Relaxed structures: P63/mmc AuSn(0001) on Fm-3m PtIn2(111)

1 cell of AuSn(0001) on 1 of PtIn2(111), with [1-210] along [10-1]; the film is strained by +4.2% and +4.2% in the plane and −2.5% along its normal. The learned potential PET-MAD placed the film on the substrate, for up to three pairs of terminations. DFT then relaxed up to 6 Å on each side of the interface, with the rest of the substrate held and the rest of the film rigid, and the same atoms of each slab alone.

The interface (5 Au, 8 In, 4 Pt and 5 Sn atoms), relaxed in r2SCAN+rVV10:
22
Lattice="4.5161 0 0 -2.2581 3.9111 0 0 0 40.32" pbc="T T F"
In 0.005 2.608 6.897
Pt 0.005 0 7.733
In 2.263 1.305 8.659
In 0.003 0.002 10.499
Pt 2.258 1.304 11.415
In 0 2.607 12.337
In 2.258 1.304 14.181
Pt -0.016 2.616 15.084
In 4.488 0.016 16.057
In -0.012 2.611 17.84
Pt 4.505 0.003 18.81
In 2.237 1.312 19.649
Sn 4.442 0.036 21.543
Au 2.2 1.329 22.519
Sn 0.013 2.597 24.002
Au 2.258 1.303 25.302
Sn 4.491 0.011 26.678
Au 2.233 1.315 28.039
Sn -0.027 2.629 29.472
Au 2.227 1.333 30.757
Sn 4.503 0.008 32.415
Au 2.253 1.306 33.473

The strained slab of P63/mmc AuSn(0001) alone (5 Au and 5 Sn atoms), relaxed in r2SCAN+rVV10:
10
Lattice="4.5161 0 0 -2.2581 3.9111 0 0 0 25.6" pbc="T T F"
Sn -2.236 3.902 6.837
Au 2.28 1.295 7.799
Sn 0.001 2.61 9.176
Au 2.193 1.343 10.595
Sn 4.49 0.015 11.954
Au 2.232 1.319 13.316
Sn -0.027 2.633 14.749
Au 2.227 1.337 16.034
Sn 4.502 0.012 17.692
Au 2.252 1.309 18.75

The interface (5 Au, 8 In, 4 Pt and 5 Sn atoms), relaxed in r2SCAN+rVV10:
22
Lattice="4.5161 0 0 -2.2581 3.9111 0 0 0 40.32" pbc="T T F"
In 0.005 2.608 6.955
Pt 0.005 0 7.79
In 2.263 1.305 8.716
In 0.003 0.002 10.556
Pt 2.258 1.304 11.472
In 0 2.607 12.394
In 2.258 1.304 14.238
Pt -0.02 2.619 15.133
In 4.479 0.021 16.088
In -0.014 2.614 17.912
Pt 4.499 0.009 18.792
In 2.194 1.341 19.991
Au 4.414 0.061 21.474
Sn -0.096 2.663 22.783
Au 4.476 0.02 24.172
Sn 2.306 1.274 25.5
Au -2.173 3.863 26.896
Sn 0.085 2.559 28.258
Au -2.172 3.857 29.637
Sn 2.344 1.247 30.976
Au -2.175 3.855 32.444
Sn 0.083 2.548 33.364

The strained slab of P63/mmc AuSn(0001) alone (5 Au and 5 Sn atoms), relaxed in r2SCAN+rVV10:
10
Lattice="4.5161 0 0 -2.2581 3.9111 0 0 0 25.6" pbc="T T F"
Sn 2.24 1.312 7.229
Au -0.043 2.629 7.978
Au 4.455 0.033 9.101
Sn 2.24 1.312 10.473
Au 4.497 0.01 11.861
Sn -0.019 2.617 13.223
Au 4.498 0.004 14.601
Sn 2.24 1.305 15.941
Au 4.495 0.002 17.408
Sn -0.021 2.606 18.329
